Relaxed crystal structures

Y2ScN3 (P-3m1), relaxed in r2SCAN:
{"group": "P-3m1", "cell": {"a": 3.373, "c": 8.256}, "sites": [["Y", "2d", "1/3", "2/3", 0.3266], ["Sc", "1a", 0, 0, 0], ["N", "1b", 0, 0, 0.5], ["N", "2d", "1/3", "2/3", 0.8458]]}

YN (Fm-3m), relaxed in r2SCANh:
{"group": "Fm-3m", "cell": {"a": 4.89}, "sites": [["Y", "4a", 0, 0, 0], ["N", "4b", 0.5, 0.5, 0.5]]}
